Relaxed structures from a DFT study of EtI adsorbed on α-cristobalite SiO2(101) with 2.4 OSiMe3 and 2.4 OH per nm²

They can include metastable forms and reference structures, such as a clean host or a free molecule. Learned potentials proposed many of the starting structures, and made any amorphous part.

A slab (C14H53IO64Si36), relaxed in r2SCAN+rVV10 with the first 40 atoms held:
168
Lattice="12.8567 0 0 -2.0524 12.6918 0 0 0 33" pbc="T T F"
H 7.08 2.814 5
H 3.353 5.987 5
H -0.375 9.16 5
H 8.755 12.333 5
H 1.73 0.184 5.474
H 10.859 3.357 5.474
H 7.132 6.53 5.474
H 3.405 9.703 5.474
O 5.86 1.102 6.332
O 2.133 4.275 6.332
O 11.262 7.448 6.332
O 7.535 10.621 6.332
Si 6.589 2.542 6.355
Si 2.862 5.715 6.355
Si -0.866 8.888 6.355
Si 8.264 12.061 6.355
Si 2.254 0.294 6.843
O 9.267 0.518 6.773
Si 11.383 3.467 6.843
O 5.539 3.691 6.773
Si 7.656 6.64 6.843
O 1.812 6.864 6.773
Si 3.929 9.813 6.843
O 10.941 10.037 6.773
O 0 2.816 6.898
O 9.129 5.989 6.898
O 5.402 9.162 6.898
O 1.675 12.335 6.898
Si 5.232 0.017 7.345
O 2.383 1.84 7.29
Si 1.505 3.19 7.345
O 11.512 5.013 7.29
Si 10.634 6.363 7.345
O 7.785 8.186 7.29
Si 6.907 9.536 7.345
O 4.058 11.358 7.29
O 7.806 2.577 7.414
O 4.078 5.75 7.414
O 0.351 8.923 7.414
O 9.48 12.096 7.414
Si 9.103 1.722 7.833
Si 5.377 4.891 7.847
Si 1.648 8.068 7.84
O 10.411 2.67 7.867
O 6.681 5.845 7.866
O 2.957 9.015 7.865
Si 10.778 11.235 7.856
O -0.774 12.19 7.865
O 5.283 0.634 8.836
O 1.533 3.804 8.848
O 10.672 7.001 8.829
O 6.932 10.148 8.848
O 8.867 1.12 9.305
O 5.181 4.293 9.333
O 1.427 7.487 9.325
O 10.593 10.647 9.351
O 9.595 5.071 10.21
O 2.132 11.396 10.235
Si 4.844 0.18 10.319
O 0.489 1.877 10.27
Si 1.123 3.361 10.348
Si 10.245 6.55 10.318
O 5.875 8.224 10.267
Si 6.507 9.71 10.344
O 11.088 0.572 10.625
Si 9.593 1.16 10.741
O 7.369 3.763 10.744
O 3.628 6.938 10.674
Si 5.857 4.32 10.802
Si 2.128 7.52 10.777
O -0.11 10.117 10.809
Si -1.623 10.679 10.84
O 3.731 1.203 10.882
O 9.143 7.568 10.91
O 5.4 10.723 10.949
O 0.015 4.364 10.966
O 6.112 0.233 11.313
Si 12.537 0.892 11.27
O 9.69 2.672 11.315
O 2.405 3.411 11.329
Si 8.874 4.064 11.255
O 11.531 6.583 11.287
Si 5.098 7.225 11.278
O 7.774 9.759 11.339
Si 1.397 10.427 11.311
O 5.905 5.83 11.391
O 2.193 9.021 11.386
O -1.573 12.191 11.423
O 8.728 0.244 11.736
Si 3.635 2.497 11.847
O 4.991 3.377 11.778
O 1.275 6.576 11.757
O 10.344 9.753 11.818
Si -0.088 5.714 11.857
Si 8.999 8.857 11.884
Si 5.319 12.066 11.853
O 12.413 1.537 12.755
H 12.046 2.424 12.835
O 8.933 4.666 12.759
O 5.044 7.826 12.784
O 1.457 11.078 12.796
H 8.455 5.479 12.945
H 4.641 8.689 12.919
H 1.216 12.004 12.902
O 3.397 1.971 13.347
O -0.307 5.35 13.406
H -0.044 8.434 13.447
O 8.721 8.355 13.378
O 5.144 11.706 13.408
H 7.683 2.147 13.633
H 11.12 8.127 13.844
H 5.998 1.749 13.972
H 3.821 4.955 14.145
H 6.792 6.051 14.248
C -0.72 8.065 14.225
H 9.9 0.409 14.273
H 6.364 9.858 14.301
C 7.013 1.701 14.373
H 0.93 3.61 14.399
H -0.559 11.995 14.525
H 10.593 12.45 14.465
H 2.205 6.783 14.61
H 11.057 10.75 14.643
H 5.216 4.013 14.672
Si -0.226 6.353 14.746
Si 5.471 12.641 14.757
Si 3.178 2.655 14.855
C 4.169 4.233 14.889
Si 8.036 8.099 14.867
C -1.545 11.77 14.933
H 0.834 1.952 14.973
H 8.332 5.591 15.017
C 7.518 6.316 15.023
C 1.356 2.901 15.109
H -0.627 8.749 15.073
C 6.526 9.155 15.117
C 7.306 12.645 15.106
H 5.63 8.538 15.205
H 7.057 2.331 15.266
H 7.716 11.648 15.27
C 1.513 6.469 15.396
H 10.478 5.525 15.641
H 1.881 5.539 15.824
H 4.123 4.722 15.865
H 3.435 11.794 15.856
H 3.396 0.452 15.974
H 9.564 0.552 15.998
C 11.506 5.573 16.005
H 6.997 6.205 15.979
H 6.631 9.73 16.038
C 3.791 1.459 16.134
H 1.151 3.264 16.119
H 10.193 7.962 16.136
H 9.566 9.605 16.077
C 4.482 11.899 16.144
H 4.877 1.391 16.153
H 11.832 4.55 16.205
H 1.539 7.234 16.178
C 9.281 8.554 16.171
H 4.85 10.907 16.405
C -1.586 11.968 16.425
H 0.757 0.278 16.73
H 10.308 11.721 16.866
H 11.511 6.119 16.951
H 4.52 12.519 17.044
H 3.463 1.777 17.128
H 8.834 8.425 17.161
I -0.177 10.683 17.475

A slab (C14H53IO64Si36), relaxed in r2SCAN+rVV10 with the first 40 atoms held:
168
Lattice="12.8567 0 0 -2.0524 12.6918 0 0 0 33" pbc="T T F"
H 7.08 2.814 5
H 3.353 5.987 5
H -0.375 9.16 5
H 8.755 12.333 5
H 1.73 0.184 5.474
H 10.859 3.357 5.474
H 7.132 6.53 5.474
H 3.405 9.703 5.474
O 5.86 1.102 6.332
O 2.133 4.275 6.332
O 11.262 7.448 6.332
O 7.535 10.621 6.332
Si 6.589 2.542 6.355
Si 2.862 5.715 6.355
Si -0.866 8.888 6.355
Si 8.264 12.061 6.355
Si 2.254 0.294 6.843
O 9.267 0.518 6.773
Si 11.383 3.467 6.843
O 5.539 3.691 6.773
Si 7.656 6.64 6.843
O 1.812 6.864 6.773
Si 3.929 9.813 6.843
O 10.941 10.037 6.773
O 0 2.816 6.898
O 9.129 5.989 6.898
O 5.402 9.162 6.898
O 1.675 12.335 6.898
Si 5.232 0.017 7.345
O 2.383 1.84 7.29
Si 1.505 3.19 7.345
O 11.512 5.013 7.29
Si 10.634 6.363 7.345
O 7.785 8.186 7.29
Si 6.907 9.536 7.345
O 4.058 11.358 7.29
O 7.806 2.577 7.414
O 4.078 5.75 7.414
O 0.351 8.923 7.414
O 9.48 12.096 7.414
Si 9.105 1.724 7.832
Si 5.377 4.892 7.846
Si 1.648 8.067 7.838
O 10.411 2.672 7.866
O 6.681 5.846 7.865
O 2.956 9.015 7.866
Si 10.779 11.234 7.854
O -0.775 12.191 7.866
O 5.265 0.628 8.841
O 1.545 3.799 8.847
O 10.674 7.008 8.827
O 6.915 10.157 8.846
O 8.889 1.125 9.307
O 5.187 4.297 9.333
O 1.428 7.463 9.315
O 10.596 10.631 9.343
O 9.613 5.066 10.194
Si 4.831 0.195 10.337
O 0.516 1.882 10.303
Si 10.248 6.549 10.314
O 5.846 8.239 10.257
Si 6.491 9.719 10.344
O 2.115 11.413 10.265
Si 1.145 3.369 10.352
O 11.112 0.589 10.649
Si 9.613 1.169 10.744
O 7.384 3.768 10.729
O 3.629 6.893 10.669
Si 5.875 4.331 10.794
Si 2.14 7.506 10.761
O -0.11 10.081 10.815
Si -1.619 10.655 10.83
O 3.739 1.238 10.903
O 0.029 4.381 10.94
O 9.135 7.554 10.912
O 5.396 10.727 10.98
Si 8.886 4.071 11.246
O 6.12 0.249 11.306
Si 12.569 0.881 11.289
O 9.699 2.678 11.326
O 2.422 3.445 11.334
O 11.531 6.587 11.288
Si 5.095 7.22 11.267
O 2.244 9.019 11.325
O 7.768 9.754 11.324
Si 1.399 10.402 11.312
O 5.936 5.845 11.376
O -1.552 12.17 11.402
O 8.742 0.245 11.724
O 5.013 3.403 11.784
Si -0.082 5.718 11.843
O 1.268 6.604 11.767
O 10.338 9.739 11.806
Si 3.652 2.532 11.866
Si 8.988 8.852 11.875
Si 5.321 12.088 11.86
O 8.936 4.697 12.742
O 12.477 1.469 12.8
O 5.028 7.823 12.773
O 1.47 10.991 12.816
H 12.139 2.359 12.935
H 8.441 5.506 12.905
H 4.615 8.685 12.893
H 0.758 11.549 13.154
O 3.421 2.068 13.384
O -0.3 5.318 13.386
O 8.695 8.357 13.369
O 5.156 11.781 13.431
H 7.785 2.241 13.543
H -0.241 8.402 13.487
H 10.949 7.92 13.787
H 6.119 1.855 13.979
H 10.037 0.467 14.106
H 3.816 5.093 14.067
H 6.72 6.087 14.171
C -0.914 7.958 14.227
H 6.331 9.87 14.235
C 7.154 1.811 14.325
H 0.959 3.678 14.427
H 5.238 4.186 14.583
Si 7.669 0.061 14.714
Si -0.304 6.286 14.745
H 2.075 6.952 14.671
C 4.193 4.398 14.822
Si 7.984 8.106 14.845
C 9.518 0.004 14.948
Si 3.232 2.802 14.864
H 8.231 5.602 14.981
C 7.424 6.336 14.97
I -1.28 11.793 15.006
H 0.917 2.061 15.135
H -0.964 8.646 15.07
C 6.513 9.218 15.089
H 7.852 11.681 15.056
H 7.249 2.457 15.202
C 1.418 3.029 15.173
H 5.608 8.63 15.255
H 1.117 9.588 15.251
C 1.414 6.518 15.427
H 10.432 5.334 15.571
H 1.807 11.155 15.625
H 9.799 0.558 15.849
H 4.169 4.914 15.785
H 1.871 5.6 15.788
H 6.873 6.22 15.909
C 11.448 5.418 15.964
H 6.671 9.852 15.962
C 1.222 10.334 16.036
H 3.504 0.677 16.084
H 11.815 4.405 16.143
H 9.618 9.496 16.068
H 3.646 12.176 16.077
H 5.002 1.619 16.156
C 3.916 1.684 16.184
H 1.241 3.46 16.161
H 10.052 7.785 16.21
C 9.219 8.485 16.188
C 4.724 12.116 16.216
H 1.368 7.221 16.264
H 4.974 11.077 16.428
C -0.115 10.804 16.551
H 11.403 5.934 16.925
H 1.791 9.893 16.862
H -0.753 9.993 16.899
H 7.03 0.021 17.096
H 3.628 2.063 17.169
H 8.711 8.436 17.156
H -0.028 11.554 17.334

A slab (C14H53IO64Si36), relaxed in r2SCAN+rVV10 with the first 40 atoms held:
168
Lattice="12.8567 0 0 -2.0524 12.6918 0 0 0 33" pbc="T T F"
H 7.08 2.814 5
H 3.353 5.987 5
H -0.375 9.16 5
H 8.755 12.333 5
H 1.73 0.184 5.474
H 10.859 3.357 5.474
H 7.132 6.53 5.474
H 3.405 9.703 5.474
O 5.86 1.102 6.332
O 2.133 4.275 6.332
O 11.262 7.448 6.332
O 7.535 10.621 6.332
Si 6.589 2.542 6.355
Si 2.862 5.715 6.355
Si -0.866 8.888 6.355
Si 8.264 12.061 6.355
Si 2.254 0.294 6.843
O 9.267 0.518 6.773
Si 11.383 3.467 6.843
O 5.539 3.691 6.773
Si 7.656 6.64 6.843
O 1.812 6.864 6.773
Si 3.929 9.813 6.843
O 10.941 10.037 6.773
O 0 2.816 6.898
O 9.129 5.989 6.898
O 5.402 9.162 6.898
O 1.675 12.335 6.898
Si 5.232 0.017 7.345
O 2.383 1.84 7.29
Si 1.505 3.19 7.345
O 11.512 5.013 7.29
Si 10.634 6.363 7.345
O 7.785 8.186 7.29
Si 6.907 9.536 7.345
O 4.058 11.358 7.29
O 7.806 2.577 7.414
O 4.078 5.75 7.414
O 0.351 8.923 7.414
O 9.48 12.096 7.414
Si 9.104 1.725 7.834
Si 5.376 4.892 7.848
Si 1.645 8.067 7.84
O 10.413 2.669 7.865
O 6.682 5.846 7.865
O 2.956 9.012 7.867
Si 10.779 11.235 7.853
O -0.773 12.189 7.865
O 5.266 0.627 8.839
O 1.553 3.802 8.844
O 10.721 6.991 8.826
O 6.903 10.137 8.862
O 8.873 1.148 9.315
O 5.182 4.307 9.339
O 1.395 7.483 9.32
O 10.593 10.635 9.342
O 9.629 5.037 10.18
Si 4.865 0.174 10.335
O 0.55 1.845 10.267
Si 1.151 3.342 10.34
Si 10.274 6.516 10.298
O 5.85 8.224 10.29
O 2.175 11.379 10.278
Si 6.505 9.7 10.373
O 11.115 0.627 10.601
O 3.603 6.9 10.616
Si 9.612 1.183 10.745
O 7.373 3.799 10.739
Si 5.855 4.334 10.809
Si 2.108 7.486 10.764
O 9.149 7.536 10.834
O -0.09 10.115 10.782
Si -1.61 10.657 10.824
O 3.751 1.184 10.923
O 0.022 4.336 10.932
O 5.426 10.7 11.055
O 6.165 0.245 11.283
Si 12.567 0.884 11.266
O 2.428 3.411 11.324
Si 8.876 4.088 11.258
O 11.531 6.545 11.306
Si 5.047 7.215 11.268
O 7.798 9.714 11.338
Si 1.41 10.397 11.319
O 9.661 2.68 11.368
O 5.877 5.839 11.418
O 2.201 8.983 11.387
O -1.581 12.162 11.419
O 8.785 0.219 11.722
O 5.005 3.37 11.777
O 1.269 6.545 11.76
Si 9.033 8.8 11.838
O 10.375 9.699 11.788
Si 3.649 2.495 11.865
Si -0.084 5.663 11.854
Si 5.35 12.093 11.889
O 8.918 4.762 12.735
O 12.456 1.512 12.754
H 8.541 5.643 12.84
O 4.881 7.846 12.761
H 4.347 8.647 12.805
O 1.458 10.992 12.827
H 12.08 2.391 12.861
H 1.089 11.862 13.007
H 7.552 2.317 13.322
O 8.803 8.197 13.306
O 3.403 2.01 13.376
O -0.298 5.228 13.383
O 5.157 11.885 13.473
H 0 8.21 13.582
H 11.112 8.037 13.752
H 5.929 1.922 13.882
H 3.359 5.068 13.927
H 10.018 0.383 14.053
C 6.978 1.947 14.175
H 6.03 9.49 14.157
H 6.475 6.445 14.294
C -0.797 7.89 14.263
H 4.912 4.392 14.425
H 7.404 10.56 14.389
H 0.742 3.35 14.505
H 2.212 8.736 14.649
Si 7.604 0.273 14.698
C 3.857 4.473 14.698
Si 3.131 2.761 14.845
Si -0.499 6.13 14.778
Si 8.079 8.258 14.802
C 6.899 9.676 14.782
H 3.293 10.133 14.838
C 9.445 0.426 14.981
H 0.946 1.675 15.011
H 7.096 2.681 14.977
H 10.06 5.274 15.102
H 7.902 5.782 15.113
C 7.216 6.63 15.076
H -0.763 8.562 15.122
C 1.304 2.694 15.17
H 1.903 6.454 15.201
H 9.638 1.406 15.43
H 4.481 7.942 15.387
C 2.832 9.291 15.351
H 3.796 5.027 15.637
C 10.983 5.269 15.686
H 7.788 12.364 15.662
H 11.27 4.223 15.828
C 1.05 6.137 15.803
H 6.553 9.913 15.79
H 9.885 9.517 15.928
H 6.681 6.65 16.03
H 5.069 1.87 16.129
C 3.814 8.431 16.104
C 9.348 8.585 16.12
H 3.652 12.214 16.115
H 3.699 0.753 16.174
C 3.984 1.808 16.189
H 1.077 2.972 16.202
H 10.082 7.788 16.221
C 4.727 12.343 16.241
H 1.292 5.175 16.251
H 0.923 6.868 16.608
H 5.146 11.385 16.551
H 10.784 5.694 16.671
H 3.31 7.657 16.681
I 1.393 10.215 16.693
H 4.419 9.028 16.787
H 6.929 0.355 17.065
H 8.835 8.689 17.081
H 3.681 2.21 17.161

A slab (C14H53IO64Si36), relaxed in r2SCAN+rVV10 with the first 40 atoms held:
168
Lattice="12.8567 0 0 -2.0524 12.6918 0 0 0 33" pbc="T T F"
H 7.08 2.814 5
H 3.353 5.987 5
H -0.375 9.16 5
H 8.755 12.333 5
H 1.73 0.184 5.474
H 10.859 3.357 5.474
H 7.132 6.53 5.474
H 3.405 9.703 5.474
O 5.86 1.102 6.332
O 2.133 4.275 6.332
O 11.262 7.448 6.332
O 7.535 10.621 6.332
Si 6.589 2.542 6.355
Si 2.862 5.715 6.355
Si -0.866 8.888 6.355
Si 8.264 12.061 6.355
Si 2.254 0.294 6.843
O 9.267 0.518 6.773
Si 11.383 3.467 6.843
O 5.539 3.691 6.773
Si 7.656 6.64 6.843
O 1.812 6.864 6.773
Si 3.929 9.813 6.843
O 10.941 10.037 6.773
O 0 2.816 6.898
O 9.129 5.989 6.898
O 5.402 9.162 6.898
O 1.675 12.335 6.898
Si 5.232 0.017 7.345
O 2.383 1.84 7.29
Si 1.505 3.19 7.345
O 11.512 5.013 7.29
Si 10.634 6.363 7.345
O 7.785 8.186 7.29
Si 6.907 9.536 7.345
O 4.058 11.358 7.29
O 7.806 2.577 7.414
O 4.078 5.75 7.414
O 0.351 8.923 7.414
O 9.48 12.096 7.414
Si 9.105 1.727 7.829
Si 5.375 4.891 7.848
Si 1.648 8.066 7.843
O 10.413 2.672 7.865
O 6.681 5.843 7.866
O 2.956 9.015 7.866
Si 10.777 11.235 7.853
O -0.773 12.187 7.866
O 5.288 0.624 8.839
O 1.568 3.81 8.838
O 10.694 6.993 8.831
O 6.899 10.134 8.862
O 8.875 1.147 9.307
O 5.168 4.293 9.334
O 1.425 7.479 9.328
O 10.566 10.647 9.343
O 0.487 1.875 10.218
O 9.517 5.091 10.175
Si 4.826 0.2 10.325
Si 1.11 3.362 10.319
Si 10.209 6.549 10.303
O 5.8 8.259 10.313
O 2.103 11.42 10.261
Si 6.467 9.731 10.373
O 11.082 0.613 10.649
Si 9.591 1.208 10.745
O 3.718 1.253 10.842
O 7.325 3.742 10.773
Si 5.824 4.336 10.811
O 3.579 6.921 10.755
Si 2.08 7.515 10.802
O 9.117 7.602 10.847
O -0.137 10.111 10.778
Si -1.645 10.685 10.827
O -0.021 4.38 10.86
O 5.392 10.766 11.002
O 6.076 0.254 11.34
Si 12.551 0.911 11.254
O 9.675 2.72 11.328
Si 8.829 4.094 11.252
O 11.453 6.543 11.329
Si 5.059 7.232 11.322
Si 1.357 10.43 11.307
O 2.346 3.419 11.356
O 5.909 5.855 11.367
O 2.152 9.024 11.389
O 7.745 9.762 11.361
O -1.577 12.199 11.399
O 8.709 0.299 11.719
Si 3.597 2.516 11.846
O 4.928 3.433 11.801
Si -0.139 5.669 11.831
O 1.191 6.587 11.771
O 10.325 9.766 11.814
Si 8.987 8.859 11.86
Si 5.306 12.122 11.886
O 12.493 1.573 12.732
O 8.877 4.753 12.737
H 12.139 2.463 12.827
O 5.038 7.799 12.839
O 1.37 11.069 12.803
H 8.42 5.592 12.86
H 1.096 11.985 12.915
H 4.346 8.418 13.116
O 3.364 1.935 13.326
H 7.454 2.35 13.315
O -0.338 5.155 13.342
O 8.754 8.281 13.339
O 5.188 11.89 13.474
H -0.045 8.114 13.659
H 11.063 7.951 13.851
H 5.928 1.861 14.033
H 8.074 12.405 14.035
H 9.905 1.443 14.197
C 6.999 1.938 14.218
H 6.472 6.371 14.284
C -0.835 7.778 14.337
H 6.077 9.627 14.277
H 3.532 4.822 14.369
Si 7.759 0.288 14.637
C 9.625 0.479 14.63
H 0.779 3.204 14.605
Si -0.534 5.995 14.773
Si 8.057 8.204 14.842
Si 3.118 2.432 14.895
H 5.012 4.013 14.88
H 0.852 1.492 15.007
H 7.164 2.665 15.019
H 7.96 5.713 14.999
C 7.245 6.537 15.037
C 6.856 9.595 15.036
H 7.396 10.543 15.004
C 3.941 4.096 15.077
H 10.043 5.089 15.07
H 1.871 6.247 15.145
I 2.772 9.327 15.069
C 1.292 2.467 15.225
H -0.778 8.415 15.221
H 10.035 0.439 15.643
H 3.63 0.15 15.707
C 10.96 5.094 15.661
H 11.268 4.052 15.794
C 1.033 5.936 15.771
H 4.832 7.856 15.835
C 3.89 1.166 16.018
H 4.976 1.24 16.04
H 6.763 6.483 16.018
H 9.894 9.367 16.027
H 6.378 9.533 16.016
H 3.811 4.505 16.083
H 1.254 4.955 16.187
H 10.057 7.621 16.233
C 9.34 8.437 16.171
H 1.094 2.7 16.275
H 4.136 11.965 16.284
C 5.144 12.378 16.309
C 3.919 8.051 16.392
H 3.339 7.135 16.464
H 0.954 6.653 16.594
H 10.744 5.503 16.65
H 5.817 11.61 16.691
H 7.209 0.518 17.019
H 3.527 1.298 17.041
H 8.825 8.504 17.134
H 4.687 9.645 17.641
C 4.162 8.694 17.735
H 3.225 8.879 18.262
H 4.771 8.026 18.352
